Relaxed structures from a DFT study of these cases:
- an O vacancy near the interface of amorphous Al2O3 on amorphous In3GaZn2O8
- an O vacancy with added H near the interface of amorphous Al2O3 on amorphous In3GaZn2O8

They can include metastable forms and reference structures, such as a clean host or a free molecule. Learned potentials proposed many of the starting structures, and made any amorphous part.

A periodic cell (Al52Ga10In30O158Zn20), relaxed in r2SCAN:
270
Lattice="11 0 0 0 11 0 0 0 26.1985" pbc="T T T"
O 0.335 10.023 0.204
O 7.538 9.423 0.251
In 8.197 3.495 0.393
O 5.402 7.067 0.352
In 2.532 3.675 0.622
Zn 6.974 0.223 0.786
Zn 3.635 0.287 0.75
O 9.172 5.178 0.933
Ga 5.679 5.223 0.973
O 5.989 3.182 1.091
In 3.409 7.395 1.137
In 9.402 9.076 1.11
O 1.279 7.689 1.176
O 3.818 5.16 1.391
In 0.067 5.961 1.44
Zn 0.035 2.335 1.65
O 9.161 2.213 1.669
O 3.265 9.627 1.714
O 3.281 1.99 1.865
Zn 1.33 9.712 1.972
O 1.004 3.923 2.26
O 5.851 0.104 2.359
O 9.434 7.436 2.397
O 0.855 0.732 2.597
O 6.491 5.669 2.64
O 8.852 10.517 2.553
Zn 8.424 5.694 2.678
In 5.328 2.101 2.757
O 3.963 7.216 3.155
Zn 4.136 5.156 3.406
Ga 2.347 1.509 3.458
Zn 8.873 2.712 3.506
Ga 10.29 0.033 3.597
O 0.567 6.46 3.608
O 0.216 9.382 3.611
In 4.279 9.442 3.551
O 7.155 1.957 3.9
O 9.42 4.503 3.979
Ga 10.189 7.68 4.109
In 7.26 10.703 4.122
O 3.621 0.387 4.233
O 4.721 3.495 4.171
O 6.159 8.924 4.168
In 0.639 4.386 4.323
Zn 2.314 7.08 4.287
In 6.401 6.88 4.541
O 10.045 1.527 4.601
O 2.651 5.25 4.801
O 1.795 2.549 4.877
O 8.525 7.122 4.997
O 2.94 8.705 5.162
Zn 1.166 9.447 5.353
O 8.912 10.183 5.493
In 6.338 2.876 5.606
O 6.836 4.989 5.65
O 10.843 8.061 5.885
Zn 4.357 0.514 6.018
O 6.415 0.514 5.999
In 8.946 5.01 6.042
In 3.167 3.875 6.184
O 5.142 6.914 6.237
O 0.088 4.81 6.316
In 9.128 1.054 6.471
Zn 1.204 1.548 6.497
O 4.553 2.372 6.622
O 8.151 2.984 6.766
In 8.879 8.426 6.809
O 1.222 10.623 6.822
Zn 0.377 6.545 7.079
In 3.863 8.25 7.069
Zn 5.869 5.484 7.305
O 10.647 1.864 7.534
O 9.349 6.447 7.645
O 4.325 10.309 7.574
O 2.138 2.825 7.722
O 1.76 7.773 7.85
O 7.16 8.79 7.933
In 6.442 10.811 8.039
O 4.193 4.696 8.091
Ga 0.87 9.474 8.188
O 8.361 0.604 8.433
In 4.023 2.56 8.711
O 10.129 9.183 8.817
In 7.81 2.809 8.87
O 5.958 1.74 9.014
In 0.384 3.032 9.014
O 6.839 4.883 8.954
O 4.348 8 9.173
Zn 8.67 5.649 9.261
O 9.517 3.924 9.738
In 3.868 10.119 9.728
Zn 2.306 7.551 9.775
In 6.553 8.08 9.793
O 1.755 9.725 9.797
O 3.255 1.12 10.02
In 4.857 5.272 10.041
O 5.995 10.097 10.233
In 9.275 0.128 10.251
O 1.779 3.725 10.398
Ga 10.128 8.098 10.376
O 10.846 1.457 10.473
O 8.504 7.181 10.503
O 0.552 6.984 10.598
Zn 1.484 0.495 10.666
O 4.626 3.332 10.817
O 8.015 1.813 10.927
Zn 6.051 1.948 11.04
O 3.215 6.328 11.028
O 6.009 6.567 11.272
Ga 2.976 2.804 11.567
O 9.845 9.501 11.631
In 1.415 5.362 11.675
In 9.39 3.106 11.832
O 3.577 9.474 11.909
Zn 7.814 6.349 12.246
Zn 5.437 10.341 12.168
In 4.441 7.501 12.343
O 2.172 1.321 12.357
O 10.777 4.474 12.631
O 5.544 1.13 12.713
O 7.879 4.456 12.751
O 2.747 4.147 12.862
O 6.051 8.747 12.951
O 10.084 1.573 13.284
Ga 9.815 8.861 13.391
Ga 0.906 1.47 13.619
In 2.33 9.395 13.596
O 8.515 7.538 13.675
O 0.498 8.238 13.869
O 3.276 7.486 14.003
Al 0.029 4.312 14.345
Ga 6.216 1.338 14.359
Al 7.622 4.087 14.446
Zn 3.557 4.506 14.449
O 5.497 3.768 14.618
O 1.179 10.906 14.552
O 7.742 2.324 14.668
In 7.013 8.738 14.707
O 0.898 2.863 14.816
O 9.254 9.947 14.823
O 1.047 5.586 14.926
In 9.391 1.111 15.22
O 9.447 4.485 15.196
O 5.09 2.508 15.331
Al 0.596 7.247 15.334
O 6.441 10.816 15.319
O 7.214 5.568 15.454
O 3.072 9.451 15.636
Al 3.576 7.694 15.821
O 3.904 5.812 15.905
O 5.525 7.647 15.937
Al 8.886 6.024 16.027
O 9.952 7.459 16.095
Al 1.798 10.524 16.24
O 2.845 3.644 16.347
Al 5.646 5.812 16.378
O 1.893 7.22 16.509
Al 9.504 9.304 16.54
Al 1.237 2.668 16.607
Al 2.119 5.361 16.627
O 2.095 1.145 16.822
O 10.441 2.088 16.809
O 7.701 8.855 16.801
O 0.24 9.787 16.942
O 8.577 0.148 17.046
Al 4.394 3.066 16.957
Al 6.797 10.662 17.06
O 0.559 4.348 17.17
O 5.64 4.232 17.337
Al 9.821 3.702 17.359
O 8.097 2.976 17.614
O 8.902 5.264 17.626
Al 6.181 8.12 17.627
O 5.397 9.779 17.595
O 6.599 6.367 17.951
O 3.997 7.715 18.017
Al 7.258 4.498 18.067
O 2.533 10.231 18.178
Al 8.251 1.398 18.296
O 4.227 1.96 18.276
O 2.501 5.349 18.422
Al 3.995 9.389 18.505
O 6.608 0.815 18.553
Al 2.573 1.111 18.653
Al 0.82 9.613 18.668
O 1.457 2.566 18.779
Al 1.106 4.392 19.083
Al 2.762 6.949 19.05
O 10.176 3.489 19.191
O 10.118 9.094 19.238
O 1.369 8.03 19.27
O 6.723 8.407 19.323
O 0.043 5.769 19.494
O 0.754 0.205 19.567
O 9.319 0.975 19.594
Al 10.915 1.875 19.559
Al 5.212 1.473 19.737
Al 7.202 6.731 19.726
O 7.51 4.706 19.833
Al 9.434 5.038 19.947
Al 10.65 7.445 19.942
O 8.908 6.803 20.08
O 4.46 9.339 20.226
O 3.467 0.837 20.269
Al 9.428 10.33 20.279
Al 6.267 9.635 20.51
O 3.459 6.709 20.68
O 5.943 2.779 20.84
O 1.806 4.254 20.893
O 5.953 6.288 20.917
O 7.944 9.971 21.041
O 5.807 0.337 21.083
O 0.409 1.892 21.292
Al 6.153 4.538 21.269
Al 3.677 10.429 21.407
Al 0.845 0.178 21.481
O 1.984 9.844 21.531
O 9.833 4.62 21.63
Al 2.887 5.404 21.677
O 0.096 7.439 21.667
Al 4.85 7.426 21.78
O 10.323 10.38 21.775
Al 1.325 3.073 22.108
O 6.132 8.699 22.095
Al 6.553 1.618 22.189
O 4.33 4.477 22.203
Al 1.653 8.136 22.416
Al 0.06 5.746 22.54
O 8.183 2.259 22.653
O 3.496 8.345 22.663
Al 7.578 9.507 22.701
O 7.165 4.782 22.791
O 1.835 6.258 22.811
O 2.707 2.322 22.959
Al 8.815 4.071 22.972
O 4.024 10.945 23.146
O 0.963 0.37 23.43
Al 4.114 3.257 23.45
O 0.611 4.02 23.354
O 7.014 0.039 23.486
O 8.969 8.852 23.536
Al 10.423 9.964 23.474
O 5.571 2.27 23.584
O 5.054 6.637 23.57
Al 2.625 0.761 23.822
O 9.743 5.835 23.772
O 0.719 8.778 23.89
Al 6.476 5.758 24.118
Al 8.563 1.515 24.246
Al 4.075 7.956 24.267
Al 5.404 10.831 24.286
Al 9.187 7.317 24.464
O 9.808 0.299 24.592
O 9.331 3.303 24.595
O 7.461 7.087 24.802
O 5.322 9.133 24.826
Al 0.053 3.794 24.988
O 3.968 3.323 25.223
Al 0.534 0.552 25.371
O 6.424 4.582 25.437
O 2.751 7.936 25.372
O 2.364 0.491 25.5
Al 5.659 2.564 25.528
O 7.428 1.768 25.599
Al 0.962 8.353 25.653
O 5.162 0.757 25.775
O 10.212 7.719 25.819
Al 6.492 8.208 25.807
O 0.498 2.278 25.868
O 0.982 4.921 25.969
